Relaxed point defects in LiBaSb (P63/mmc)

Each is one defect in a periodic cell, named by the atoms that it adds and removes. Nearby atoms may have rearranged, and its site needn't be the most stable one. Unless it was free, the lattice is the bulk crystal's, which may come from another functional.

One Sb vacancy (Ba16Li16Sb15, charge +1), loosely relaxed in r2SCAN:
47
Lattice="-4.923 -8.527 0 -9.8461 0 0 0 0 -18.3755" pbc="T T T"
Li -9.853 -5.707 -16.153
Li -2.487 -1.414 -16.151
Sb -12.319 -7.106 -16.066
Sb -7.382 -7.103 -16.092
Li -4.935 -5.688 -16.13
Sb -4.93 -2.852 -16.069
Sb -9.852 -2.844 -16.089
Li -7.38 -1.417 -16.145
Ba -12.266 -4.239 -13.847
Ba -7.402 -4.242 -13.836
Ba -9.837 -0.034 -13.839
Ba -4.907 0.001 -13.815
Li -12.23 -7.161 -11.49
Li -7.43 -7.131 -11.482
Sb -9.85 -5.667 -11.484
Li -9.836 -2.838 -11.488
Li -4.931 -2.754 -11.49
Sb -7.4 -1.428 -11.487
Sb -2.448 -1.431 -11.485
Ba -9.837 -8.524 -9.159
Ba -12.267 -4.245 -9.116
Ba -7.404 -4.241 -9.141
Ba -9.833 -0.032 -9.138
Sb -12.319 -7.107 -6.906
Sb -7.383 -7.103 -6.889
Sb -4.932 -2.852 -6.903
Sb -9.853 -2.844 -6.884
Li -9.854 -5.707 -6.824
Li -4.936 -5.688 -6.845
Li -7.381 -1.418 -6.821
Li -2.489 -1.414 -6.825
Ba -4.933 -8.515 -4.564
Ba -7.38 -4.274 -4.566
Ba -2.478 -4.268 -4.569
Ba -4.925 -0.003 -4.579
Li -12.299 -7.107 -2.299
Li -7.38 -7.104 -2.295
Sb -9.847 -5.685 -2.299
Sb -4.921 -5.684 -2.299
Li -9.839 -2.84 -2.3
Li -4.918 -2.837 -2.3
Sb -7.385 -1.421 -2.302
Sb -2.461 -1.422 -2.302
Ba -4.932 -8.512 -0.024
Ba -7.377 -4.276 -0.022
Ba -2.48 -4.271 -0.029
Ba -4.926 -0.002 -0.011

One Sb vacancy (Ba16Li16Sb15, charge +2, atomic moments summing to 0.2 μB), loosely relaxed in r2SCAN:
47
Lattice="-4.923 -8.527 0 -9.8461 0 0 0 0 -18.3755" pbc="T T T"
Li -9.854 -5.71 -16.205
Li -7.377 -1.414 -16.199
Li -2.489 -1.415 -16.206
Sb -7.378 -7.102 -16.078
Li -4.934 -5.688 -16.148
Sb -4.932 -2.858 -16.055
Sb -9.85 -2.844 -16.129
Sb -12.327 -7.101 -16.049
Ba -9.833 -8.519 -13.891
Ba -12.208 -4.215 -13.911
Ba -7.451 -4.219 -13.888
Ba -9.832 -0.084 -13.892
Li -12.064 -7.257 -11.488
Li -7.583 -7.218 -11.483
Sb -9.853 -5.647 -11.486
Li -9.833 -2.839 -11.488
Li -4.934 -2.569 -11.487
Sb -7.425 -1.443 -11.485
Sb -2.432 -1.444 -11.485
Ba -9.835 -8.522 -9.082
Ba -12.213 -4.214 -9.058
Ba -7.444 -4.218 -9.084
Ba -9.832 -0.08 -9.08
Sb -12.328 -7.101 -6.923
Sb -7.379 -7.102 -6.901
Sb -4.931 -2.859 -6.918
Li -9.855 -5.71 -6.77
Li -4.935 -5.688 -6.826
Sb -9.85 -2.843 -6.846
Li -7.376 -1.414 -6.769
Li -2.49 -1.415 -6.769
Ba -4.932 -0.004 -4.568
Ba -4.932 -8.508 -4.541
Ba -7.374 -4.276 -4.542
Ba -2.489 -4.276 -4.547
Li -12.3 -7.106 -2.3
Li -7.384 -7.106 -2.297
Sb -9.847 -5.687 -2.297
Sb -4.924 -5.684 -2.298
Li -9.841 -2.84 -2.298
Li -4.919 -2.836 -2.299
Sb -7.381 -1.418 -2.3
Sb -2.464 -1.421 -2.297
Ba -4.929 -8.511 -0.054
Ba -7.375 -4.273 -0.054
Ba -2.487 -4.275 -0.048
Ba -4.933 -0.004 -0.027

One interstitial Sb atom (Ba16Li16Sb17, charge +1), relaxed in r2SCAN:
49
Lattice="-4.923 -8.527 0 -9.8461 0 0 0 0 -18.3755" pbc="T T T"
Li -2.439 -1.338 -16.413
Sb -7.361 -7.021 -16.349
Li -9.824 -5.6 -16.347
Li -4.899 -5.601 -16.166
Sb -9.81 -2.747 -16.215
Sb -12.283 -7.018 -16.06
Sb -4.897 -2.754 -16.104
Li -7.36 -1.334 -15.974
Ba -12.203 -4.111 -13.991
Ba -9.678 -8.379 -13.946
Ba -5.028 -8.427 -13.933
Ba -7.387 -4.277 -13.943
Li -12.295 -7.065 -11.918
Li -4.98 -2.727 -11.759
Sb -7.452 -1.379 -11.724
Sb -7.295 -6.967 -11.633
Sb -4.606 -5.387 -11.596
Sb -9.981 -5.632 -11.424
Li -9.826 -2.77 -11.434
Sb -2.593 -1.465 -11.333
Li -7.565 -7.938 -9.296
Ba -14.494 -8.399 -9.247
Ba -7.285 -4.261 -9.232
Ba -5.424 -0.141 -9.237
Ba -2.49 -4.215 -9.057
Li -9.834 -5.667 -7.044
Sb -9.808 -2.773 -7.016
Li -2.478 -1.359 -7.007
Sb -7.369 -7.06 -6.872
Sb -12.321 -7.05 -6.804
Sb -4.947 -2.784 -6.842
Li -4.927 -5.622 -6.733
Li -7.412 -1.404 -6.61
Ba -4.986 -8.51 -4.593
Ba -9.784 -8.438 -4.589
Ba -7.446 -4.253 -4.588
Ba -12.234 -4.156 -4.611
Li -12.29 -7.027 -2.479
Li -4.901 -2.779 -2.455
Sb -4.904 -5.616 -2.407
Sb -7.373 -1.356 -2.445
Sb -9.836 -5.616 -2.285
Sb -2.448 -1.359 -2.267
Li -7.365 -7.037 -2.155
Li -9.828 -2.776 -2.249
Ba -9.915 -8.492 -0.087
Ba -14.663 -8.433 -0.086
Ba -2.488 -4.232 -0.095
Ba -7.317 -4.126 -0.091

One interstitial Sb atom (Ba16Li16Sb17, charge +3), relaxed in r2SCAN:
49
Lattice="-4.923 -8.527 0 -9.8461 0 0 0 0 -18.3755" pbc="T T T"
Ba -7.391 -4.273 -18.149
Ba -2.442 -4.12 -18.105
Ba -4.786 -0.102 -18.108
Ba -0.118 -0.115 -18.11
Sb -12.318 -7.131 -15.953
Sb -7.39 -7.115 -15.996
Sb -9.84 -2.876 -15.963
Sb -4.941 -2.876 -15.99
Li -9.867 -5.72 -15.891
Li -4.927 -5.716 -15.89
Li -2.473 -1.45 -15.764
Li -7.391 -1.44 -15.82
Ba -12.317 -4.295 -13.636
Ba -7.39 -4.318 -13.636
Ba -4.915 -0.016 -13.633
Ba -0.029 -0.017 -13.63
Li -12.298 -7.129 -11.499
Sb -7.378 -1.442 -11.473
Sb -9.849 -5.712 -11.413
Sb -4.91 -5.712 -11.438
Li -9.841 -2.863 -11.393
Li -4.914 -2.863 -11.43
Sb -2.457 -1.44 -11.371
Li -7.377 -7.127 -11.326
Ba -12.317 -4.33 -9.19
Ba -7.376 -4.256 -9.193
Ba -9.783 -0.01 -9.192
Ba -4.989 -0.022 -9.192
Li -2.458 -1.439 -7.247
Sb -7.381 -7.122 -6.942
Li -9.862 -5.719 -6.924
Li -4.894 -5.725 -6.856
Sb -9.831 -2.871 -6.932
Sb -4.917 -2.858 -6.857
Li -7.388 -1.414 -6.806
Sb -12.302 -7.125 -6.736
Ba -7.369 -4.297 -4.781
Ba -2.415 -4.028 -4.679
Ba -0.234 -0.16 -4.683
Ba -4.672 -0.112 -4.677
Li -12.321 -7.139 -4.059
Sb -4.872 -5.762 -2.422
Sb -7.418 -1.393 -2.41
Sb -9.843 -5.692 -2.334
Li -9.885 -2.817 -2.194
Li -4.858 -2.828 -2.204
Sb -2.462 -1.444 -2.164
Li -7.358 -7.191 -2.132
Sb -12.293 -7.116 -1.396

One interstitial Sb atom (Ba16Li16Sb17, charge -1), loosely relaxed in r2SCAN:
49
Lattice="-4.923 -8.527 0 -9.8461 0 0 0 0 -18.3755" pbc="T T T"
Sb -12.348 -7.168 -17.491
Sb -7.384 -7.151 -16.126
Li -10.063 -5.827 -16.116
Li -4.719 -5.848 -16.129
Sb -9.854 -2.865 -16.129
Sb -4.893 -2.848 -16.128
Li -2.468 -1.452 -16.132
Li -7.403 -1.208 -16.135
Sb -12.309 -7.097 -14.747
Ba -7.355 -4.286 -13.829
Ba -4.701 -0.112 -13.667
Ba -0.203 -0.142 -13.659
Ba -2.431 -4.023 -13.648
Li -12.295 -7.12 -11.712
Sb -9.817 -5.688 -11.39
Sb -4.939 -5.686 -11.413
Sb -7.377 -1.473 -11.419
Li -7.367 -7.072 -11.297
Li -9.787 -2.879 -11.3
Li -4.949 -2.876 -11.332
Sb -2.457 -1.43 -11.235
Ba -14.709 -8.515 -9.191
Ba -12.316 -4.337 -9.181
Ba -7.374 -4.277 -9.176
Ba -4.977 0 -9.181
Sb -4.92 -2.863 -6.954
Sb -12.309 -7.128 -6.936
Sb -7.383 -7.139 -6.938
Li -9.844 -5.704 -6.925
Li -4.947 -5.705 -6.945
Sb -9.853 -2.857 -6.937
Li -7.394 -1.462 -6.935
Li -2.468 -1.446 -6.948
Ba -14.726 -8.518 -4.691
Ba -12.32 -4.342 -4.692
Ba -7.377 -4.287 -4.707
Ba -4.969 -0.007 -4.695
Li -7.374 -7.081 -2.577
Li -9.795 -2.898 -2.591
Sb -2.468 -1.454 -2.629
Sb -9.816 -5.698 -2.483
Sb -4.944 -5.697 -2.451
Li -4.948 -2.892 -2.528
Sb -7.381 -1.476 -2.464
Li -12.296 -7.126 -2.187
Ba -2.427 -4.073 -0.219
Ba -0.228 -0.162 -0.236
Ba -4.707 -0.114 -0.216
Ba -7.363 -4.286 -0.045

One interstitial Sb atom (Ba16Li16Sb17, charge +2, atomic moments summing to 0.4 μB), loosely relaxed in r2SCAN:
49
Lattice="-4.923 -8.527 0 -9.8461 0 0 0 0 -18.3755" pbc="T T T"
Ba -14.638 -8.473 -18.133
Ba -12.313 -4.321 -18.11
Ba -7.292 -4.239 -18.125
Ba -4.931 -0.028 -18.089
Sb -7.35 -7.107 -16.05
Sb -9.81 -2.856 -16.073
Li -2.425 -1.43 -16.073
Li -9.832 -5.706 -15.918
Sb -4.899 -2.855 -15.947
Sb -12.283 -7.117 -15.778
Li -7.363 -1.424 -15.756
Li -4.895 -5.7 -15.712
Ba -7.425 -4.301 -13.643
Ba -12.236 -4.222 -13.639
Ba -0.054 -0.072 -13.647
Ba -4.84 -0.006 -13.64
Li -12.291 -7.128 -11.618
Sb -4.915 -5.709 -11.505
Li -4.908 -2.865 -11.472
Sb -7.372 -1.452 -11.477
Sb -9.832 -5.704 -11.364
Li -7.372 -7.121 -11.31
Sb -2.449 -1.444 -11.294
Li -9.824 -2.868 -11.249
Ba -14.696 -8.495 -9.191
Ba -7.299 -4.265 -9.171
Ba -2.531 -4.349 -9.191
Ba -4.999 -0.048 -9.193
Li -2.495 -1.459 -7.258
Li -9.851 -5.717 -7.012
Sb -9.846 -2.885 -6.975
Sb -7.401 -7.146 -6.919
Sb -12.284 -7.125 -6.847
Sb -4.898 -2.85 -6.766
Li -4.889 -5.756 -6.665
Li -7.41 -1.413 -6.745
Ba -7.408 -4.305 -4.77
Ba -12.177 -4.101 -4.604
Ba -0.449 -0.339 -4.61
Ba -4.817 -0.002 -4.603
Li -12.825 -7.214 -4.339
Sb -4.882 -5.797 -2.538
Sb -7.484 -1.522 -2.432
Li -4.889 -2.85 -2.3
Sb -9.617 -5.502 -2.184
Sb -2.52 -1.451 -2.061
Li -7.345 -7.178 -2.025
Sb -12.136 -7.106 -1.877
Li -9.901 -2.775 -1.921

One interstitial Ba atom (Ba17Li16Sb16, charge +2), relaxed in r2SCAN:
49
Lattice="-4.923 -8.527 0 -9.8461 0 0 0 0 -18.3755" pbc="T T T"
Ba -7.347 -4.291 -18.37
Ba -2.423 -3.96 -18.145
Ba -4.602 -0.158 -18.125
Ba -0.276 -0.179 -18.142
Sb -12.314 -7.132 -15.992
Li -9.844 -5.704 -15.969
Li -4.927 -5.706 -15.963
Sb -9.834 -2.869 -15.955
Sb -4.936 -2.876 -15.977
Li -7.386 -1.447 -15.993
Sb -7.38 -7.114 -15.944
Li -2.471 -1.451 -15.534
Ba -7.397 -4.285 -13.658
Ba -12.311 -4.334 -13.623
Ba -9.81 -0.007 -13.624
Ba -4.975 -0.003 -13.628
Sb -2.457 -1.447 -11.463
Li -12.298 -7.126 -11.41
Li -7.38 -7.132 -11.409
Sb -9.849 -5.712 -11.418
Sb -4.916 -5.706 -11.43
Li -9.843 -2.865 -11.354
Li -4.912 -2.862 -11.386
Sb -7.379 -1.436 -11.402
Ba -14.738 -8.518 -9.157
Ba -12.322 -4.328 -9.16
Ba -7.368 -4.292 -9.157
Ba -4.957 -0.007 -9.162
Li -2.471 -1.445 -7.162
Sb -9.85 -2.866 -6.97
Sb -7.394 -7.14 -6.932
Li -9.865 -5.714 -6.858
Sb -4.913 -2.859 -6.9
Li -4.917 -5.72 -6.759
Li -7.391 -1.433 -6.827
Sb -12.312 -7.126 -6.709
Ba -7.396 -4.287 -4.692
Ba -2.424 -4.049 -4.664
Ba -0.204 -0.161 -4.671
Ba -4.75 -0.104 -4.651
Li -12.374 -7.084 -3.919
Sb -4.947 -5.712 -2.51
Sb -7.401 -1.497 -2.464
Sb -9.791 -5.664 -2.392
Li -4.916 -2.87 -2.353
Li -7.363 -7.113 -2.343
Li -9.814 -2.859 -2.295
Sb -2.464 -1.439 -2.215
Ba -12.29 -7.139 -0.977

One interstitial Ba atom (Ba17Li16Sb16, charge +1, atomic moments summing to 0.3 μB), loosely relaxed in r2SCAN:
49
Lattice="-4.923 -8.527 0 -9.8461 0 0 0 0 -18.3755" pbc="T T T"
Ba -7.283 -4.294 -18.357
Ba -0.295 -0.178 -18.157
Ba -4.666 -0.139 -18.153
Ba -2.444 -3.982 -18.148
Li -4.868 -5.728 -16.14
Sb -7.368 -7.111 -15.967
Li -9.831 -5.704 -15.993
Sb -4.917 -2.866 -15.961
Li -7.371 -1.426 -16.041
Sb -12.257 -7.134 -15.907
Sb -9.821 -2.865 -15.948
Li -2.474 -1.448 -15.613
Ba -7.365 -4.282 -13.686
Ba -12.296 -4.316 -13.64
Ba -9.798 0 -13.648
Ba -4.933 -0.01 -13.633
Li -12.283 -7.123 -11.438
Li -7.37 -7.126 -11.377
Sb -9.836 -5.705 -11.391
Sb -4.907 -5.705 -11.414
Li -9.83 -2.862 -11.367
Li -4.901 -2.857 -11.405
Sb -7.37 -1.438 -11.405
Sb -2.444 -1.44 -11.42
Ba -14.719 -8.513 -9.153
Ba -12.332 -4.329 -9.151
Ba -4.962 -0.021 -9.152
Ba -7.353 -4.278 -9.148
Li -2.483 -1.449 -7.149
Sb -9.857 -2.87 -6.968
Sb -7.4 -7.138 -6.938
Li -9.871 -5.721 -6.89
Sb -4.918 -2.858 -6.871
Sb -12.306 -7.127 -6.693
Li -4.92 -5.716 -6.655
Li -7.392 -1.433 -6.74
Ba -7.448 -4.3 -4.679
Ba -0.231 -0.162 -4.669
Ba -2.424 -4.085 -4.644
Ba -4.767 -0.08 -4.639
Li -12.388 -7.141 -3.871
Sb -4.958 -5.712 -2.652
Sb -7.415 -1.469 -2.51
Li -4.934 -2.876 -2.402
Li -7.367 -7.114 -2.311
Sb -9.807 -5.677 -2.327
Li -9.829 -2.86 -2.256
Sb -2.499 -1.447 -2.228
Ba -12.39 -7.112 -0.909

Sb in place of one Li atom (Ba16Li15Sb17, charge +2), loosely relaxed in r2SCAN:
48
Lattice="-4.923 -8.527 0 -9.8461 0 0 0 0 -18.3755" pbc="T T T"
Sb -4.934 -5.682 -16.528
Sb -9.842 -2.841 -16.107
Li -7.473 -1.463 -16.094
Sb -7.476 -7.176 -16.049
Sb -12.258 -7.1 -15.984
Li -9.865 -5.595 -16.026
Sb -4.882 -2.774 -16.01
Li -2.393 -1.479 -16.032
Ba -7.399 -4.277 -13.674
Ba -2.477 -4.261 -13.661
Ba -0.025 -0.001 -13.672
Ba -4.95 -0.005 -13.535
Sb -9.845 -5.679 -11.478
Sb -4.927 -5.684 -11.464
Sb -7.398 -1.427 -11.477
Sb -2.463 -1.419 -11.463
Li -12.321 -7.095 -11.38
Li -7.368 -7.094 -11.38
Li -4.923 -2.856 -11.372
Li -9.851 -2.841 -11.394
Ba -4.926 -8.521 -9.166
Ba -12.301 -4.263 -9.175
Ba -7.386 -4.272 -9.17
Ba -9.839 -8.517 -9.145
Sb -12.309 -7.105 -6.902
Sb -7.388 -7.106 -6.877
Li -9.852 -5.683 -6.899
Li -4.929 -5.686 -6.91
Sb -9.845 -2.841 -6.877
Sb -4.924 -2.842 -6.898
Li -7.392 -1.422 -6.918
Li -2.464 -1.423 -6.901
Ba -14.751 -8.514 -4.658
Ba -9.846 -8.526 -4.678
Ba -12.304 -4.263 -4.671
Ba -7.366 -4.257 -4.658
Li -7.359 -7.093 -2.45
Li -12.299 -7.095 -2.413
Sb -4.91 -5.679 -2.396
Li -9.822 -2.831 -2.435
Li -4.909 -2.846 -2.407
Sb -9.836 -5.689 -2.341
Sb -7.362 -1.408 -2.289
Sb -2.459 -1.411 -2.342
Ba -9.818 -8.519 -0.164
Ba -12.239 -4.211 -0.161
Ba -7.456 -4.249 -0.156
Ba -9.874 -0.073 -0.159

Sb in place of one Li atom (Ba16Li15Sb17, charge -2), loosely relaxed in r2SCAN:
48
Lattice="-4.923 -8.527 0 -9.8461 0 0 0 0 -18.3755" pbc="T T T"
Ba -2.608 -4.389 -18.27
Ba -4.89 -8.311 -18.247
Sb -7.593 -7.458 -16.096
Sb -11.981 -7.232 -16.093
Li -9.74 -5.711 -16.097
Sb -5.45 -5.457 -16.09
Sb -9.733 -2.878 -16.093
Sb -4.695 -2.539 -16.092
Li -7.285 -1.466 -16.093
Li -2.263 -1.541 -16.095
Ba -4.893 -8.314 -13.935
Ba -2.609 -4.39 -13.917
Ba -7.363 -4.28 -13.78
Ba -4.916 -0.011 -13.719
Li -9.858 -2.82 -11.693
Li -12.302 -7.103 -11.462
Li -7.378 -7.111 -11.481
Sb -9.854 -5.673 -11.451
Li -4.91 -2.83 -11.483
Sb -2.451 -1.424 -11.458
Sb -4.925 -5.681 -11.352
Sb -7.399 -1.414 -11.442
Ba -7.418 -4.253 -9.205
Ba -2.45 -4.243 -9.216
Ba -4.926 -0.001 -9.203
Ba -0.021 -0.025 -9.214
Sb -12.307 -7.104 -6.912
Sb -7.397 -7.105 -6.912
Li -9.864 -5.692 -6.908
Li -4.937 -5.686 -6.905
Sb -9.849 -2.841 -6.914
Sb -4.929 -2.835 -6.911
Li -7.394 -1.417 -6.904
Li -2.485 -1.42 -6.91
Ba -9.846 -8.525 -4.602
Ba -7.421 -4.253 -4.603
Ba -12.289 -4.243 -4.59
Ba -0.02 -0.028 -4.595
Sb -4.924 -5.68 -2.467
Li -12.301 -7.103 -2.352
Sb -9.854 -5.674 -2.354
Sb -7.397 -1.415 -2.374
Sb -2.45 -1.424 -2.352
Li -7.378 -7.111 -2.33
Li -4.907 -2.828 -2.334
Li -9.857 -2.818 -2.117
Ba -4.92 -0.014 -0.091
Ba -7.367 -4.27 -0.03

Sb in place of one Li atom (Ba16Li15Sb17, charge +1, atomic moments summing to 0.4 μB), relaxed in r2SCAN:
48
Lattice="-4.923 -8.527 0 -9.8461 0 0 0 0 -18.3755" pbc="T T T"
Sb -4.929 -5.665 -16.292
Sb -7.559 -7.244 -16.066
Li -9.856 -5.611 -16.064
Sb -9.823 -2.844 -16.102
Li -7.457 -1.459 -16.097
Li -2.388 -1.476 -16.073
Sb -12.205 -7.115 -16.017
Sb -4.852 -2.696 -16.035
Ba -4.953 -8.489 -13.729
Ba -7.357 -4.299 -13.731
Ba -2.494 -4.269 -13.712
Ba -4.943 -0.003 -13.582
Sb -9.841 -5.674 -11.475
Li -9.841 -2.837 -11.467
Sb -7.397 -1.428 -11.489
Sb -2.458 -1.417 -11.455
Li -12.31 -7.098 -11.396
Li -7.368 -7.094 -11.384
Sb -4.923 -5.682 -11.423
Li -4.919 -2.846 -11.381
Ba -9.843 -8.521 -9.15
Ba -12.295 -4.257 -9.159
Ba -7.394 -4.259 -9.158
Ba -9.846 -0.006 -9.158
Sb -12.307 -7.108 -6.919
Sb -7.393 -7.107 -6.907
Li -9.857 -5.686 -6.9
Li -4.933 -5.687 -6.891
Sb -9.845 -2.84 -6.911
Sb -4.925 -2.838 -6.92
Li -7.393 -1.423 -6.919
Li -2.471 -1.423 -6.908
Ba -12.293 -4.253 -4.655
Ba -7.387 -4.249 -4.655
Ba -9.837 -0.01 -4.653
Ba -4.924 -0.002 -4.658
Li -12.303 -7.098 -2.421
Li -7.364 -7.094 -2.45
Sb -4.916 -5.681 -2.444
Li -4.914 -2.845 -2.418
Sb -9.84 -5.682 -2.335
Li -9.83 -2.836 -2.316
Sb -7.381 -1.42 -2.298
Sb -2.458 -1.416 -2.337
Ba -9.836 -8.519 -0.165
Ba -4.952 -8.49 -0.102
Ba -7.366 -4.301 -0.1
Ba -2.484 -4.269 -0.119

Sb in place of one Li atom (Ba16Li15Sb17, charge -1, atomic moments summing to 0.4 μB), loosely relaxed in r2SCAN:
48
Lattice="-4.923 -8.527 0 -9.8461 0 0 0 0 -18.3755" pbc="T T T"
Ba -2.558 -4.325 -18.353
Ba -4.925 -8.391 -18.332
Sb -7.613 -7.373 -16.093
Sb -12.103 -7.15 -16.092
Li -9.808 -5.668 -16.094
Sb -5.186 -5.612 -16.094
Sb -9.766 -2.86 -16.093
Sb -4.752 -2.578 -16.094
Li -2.32 -1.496 -16.095
Li -7.355 -1.435 -16.094
Ba -4.927 -8.39 -13.857
Ba -7.319 -4.315 -13.809
Ba -2.559 -4.326 -13.835
Ba -9.852 -8.52 -13.709
Li -9.844 -2.832 -11.627
Sb -9.848 -5.671 -11.465
Sb -7.399 -1.422 -11.46
Sb -2.452 -1.422 -11.46
Li -12.301 -7.104 -11.441
Li -7.378 -7.101 -11.443
Sb -4.922 -5.683 -11.36
Li -4.918 -2.835 -11.441
Ba -12.297 -4.251 -9.2
Ba -7.408 -4.251 -9.199
Ba -9.852 -0.02 -9.199
Ba -4.93 -0.001 -9.191
Sb -12.309 -7.106 -6.915
Sb -7.397 -7.108 -6.911
Li -9.861 -5.692 -6.907
Li -4.938 -5.686 -6.906
Sb -9.85 -2.841 -6.915
Sb -4.93 -2.836 -6.911
Li -7.394 -1.42 -6.905
Li -2.482 -1.421 -6.907
Ba -7.404 -4.25 -4.611
Ba -2.453 -4.248 -4.611
Ba -9.853 -0.019 -4.61
Ba -4.929 -0.004 -4.62
Sb -4.921 -5.682 -2.451
Li -12.3 -7.104 -2.374
Li -7.376 -7.102 -2.367
Li -4.917 -2.835 -2.372
Sb -9.846 -5.673 -2.341
Sb -7.395 -1.422 -2.343
Sb -2.452 -1.422 -2.345
Li -9.842 -2.832 -2.186
Ba -9.857 -8.523 -0.107
Ba -7.319 -4.313 -0.003

Sb in place of one Ba atom (Ba15Li16Sb17, charge -3), relaxed in r2SCAN:
48
Lattice="-4.923 -8.527 0 -9.8461 0 0 0 0 -18.3755" pbc="T T T"
Ba -7.434 -4.075 -18.305
Li -5.229 -7.037 -17.379
Sb -12.321 -7.067 -16.274
Li -7.537 -1.247 -16.337
Sb -4.946 -2.656 -16.165
Li -2.412 -1.262 -16.191
Li -9.913 -5.612 -15.989
Sb -7.537 -6.958 -15.755
Sb -9.846 -2.804 -15.635
Ba -4.864 -8.317 -13.873
Ba -2.633 -4.246 -13.914
Ba -7.192 -4.14 -13.851
Ba -9.923 -8.493 -13.847
Li -9.837 -2.784 -11.861
Li -7.395 -7.028 -11.708
Sb -9.853 -5.619 -11.472
Sb -2.458 -1.358 -11.529
Li -12.264 -7.029 -11.36
Sb -4.895 -5.623 -11.388
Li -4.883 -2.76 -11.404
Sb -7.372 -1.342 -11.418
Ba -9.748 -8.48 -9.161
Ba -7.392 -4.211 -9.208
Ba -12.211 -4.135 -9.175
Ba -0.024 -0.018 -9.189
Sb -12.249 -7.061 -6.961
Li -4.874 -5.639 -6.982
Sb -7.301 -7.062 -6.889
Li -9.776 -5.634 -6.887
Sb -4.843 -2.811 -6.895
Sb -9.77 -2.808 -6.825
Li -7.313 -1.408 -6.81
Li -2.396 -1.394 -6.538
Ba -14.555 -8.415 -4.453
Ba -9.848 -8.357 -4.514
Ba -12.222 -4.429 -4.47
Ba -7.273 -4.283 -4.509
Sb -2.41 -1.403 -2.716
Sb -7.131 -1.476 -2.45
Sb -9.646 -5.6 -2.264
Li -4.805 -2.863 -2.298
Li -9.702 -2.715 -2.177
Li -7.113 -7.155 -2.052
Sb -4.851 -5.652 -2.127
Li -13.367 -8.057 -0.874
Ba -9.621 -8.472 -0.056
Sb -0.838 -1.243 -0.075
Ba -12.261 -4.238 -0.016

Sb in place of one Ba atom (Ba15Li16Sb17, charge -5), loosely relaxed in r2SCAN:
48
Lattice="-4.923 -8.527 0 -9.8461 0 0 0 0 -18.3755" pbc="T T T"
Ba -2.599 -4.476 -18.359
Ba -5.24 -0.112 -18.325
Li -1.448 -0.67 -17.441
Li -8.097 -1.05 -16.569
Li -4.996 -6.039 -16.266
Sb -5.133 -3.027 -16.172
Sb -9.976 -3.005 -16.126
Sb -7.645 -7.116 -15.913
Li -9.998 -5.755 -15.898
Sb -12.314 -7.089 -15.335
Ba -7.464 -4.259 -13.894
Ba -2.581 -4.089 -13.876
Ba -4.896 -0.278 -13.891
Ba -0.198 -0.118 -13.879
Li -12.294 -7.108 -12.051
Li -7.441 -7.109 -11.52
Sb -4.979 -5.717 -11.503
Sb -7.439 -1.466 -11.472
Li -9.863 -2.891 -11.358
Li -4.969 -2.893 -11.395
Sb -9.867 -5.694 -11.344
Sb -2.489 -1.447 -11.34
Ba -14.676 -8.453 -9.164
Ba -2.542 -4.404 -9.183
Ba -5.025 -0.021 -9.204
Ba -7.326 -4.294 -9.132
Li -2.476 -1.467 -7.064
Sb -7.365 -7.153 -6.963
Li -9.854 -5.743 -7.047
Sb -9.835 -2.867 -7.003
Sb -4.872 -2.846 -6.981
Sb -12.276 -7.147 -6.836
Li -7.315 -1.497 -6.489
Li -4.908 -5.635 -6.311
Ba -9.696 -8.513 -4.485
Ba -7.65 -4.448 -4.467
Ba -12.061 -4.246 -4.479
Ba -9.918 -0.154 -4.513
Sb -4.882 -5.604 -3.034
Sb -7.252 -1.555 -2.775
Li -4.901 -2.927 -2.535
Li -12.481 -7.252 -2.238
Sb -9.865 -5.894 -2.129
Sb -2.512 -1.542 -2.111
Li -6.733 -7.442 -1.733
Li -9.639 -1.55 -1.227
Sb -14.076 -7.626 -0.044
Ba -7.409 -4.467 -0.03

Sb in place of one Ba atom (Ba15Li16Sb17, charge -4, atomic moments summing to 0.3 μB), relaxed in r2SCAN:
48
Lattice="-4.923 -8.527 0 -9.8461 0 0 0 0 -18.3755" pbc="T T T"
Ba -2.57 -4.4 -18.361
Sb -13.908 -7.539 -18.261
Ba -5.181 -0.077 -18.323
Li -1.413 -0.617 -17.453
Li -7.817 -1.281 -16.457
Li -5.068 -5.896 -16.252
Sb -9.968 -2.956 -16.198
Sb -5.171 -2.963 -16.149
Sb -7.647 -7.088 -15.975
Li -9.989 -5.712 -16.008
Sb -12.35 -7.098 -15.547
Ba -7.509 -4.263 -13.893
Ba -2.575 -4.118 -13.9
Ba -4.927 -0.191 -13.888
Ba -0.204 -0.101 -13.931
Li -12.351 -7.122 -11.891
Li -7.452 -7.123 -11.518
Sb -4.996 -5.726 -11.527
Li -4.994 -2.897 -11.467
Sb -7.464 -1.465 -11.492
Sb -9.907 -5.717 -11.411
Li -9.89 -2.894 -11.398
Sb -2.512 -1.459 -11.39
Ba -14.714 -8.491 -9.171
Ba -2.551 -4.4 -9.185
Ba -7.352 -4.304 -9.152
Ba -5.025 -0.045 -9.197
Sb -7.382 -7.176 -6.955
Li -9.869 -5.762 -6.994
Sb -9.855 -2.895 -6.987
Li -2.491 -1.493 -7.018
Sb -4.894 -2.886 -6.941
Sb -12.294 -7.165 -6.842
Li -7.338 -1.504 -6.549
Li -4.915 -5.702 -6.417
Ba -7.604 -4.445 -4.493
Ba -12.104 -4.278 -4.466
Ba -9.908 -0.176 -4.502
Ba -4.785 -0.004 -4.494
Sb -4.891 -5.668 -2.855
Sb -7.24 -1.565 -2.71
Li -4.871 -2.922 -2.456
Li -12.409 -7.267 -2.195
Sb -9.841 -5.882 -2.16
Sb -2.465 -1.509 -2.099
Li -6.894 -7.393 -1.762
Li -9.593 -1.565 -1.116
Ba -7.401 -4.427 -0.072
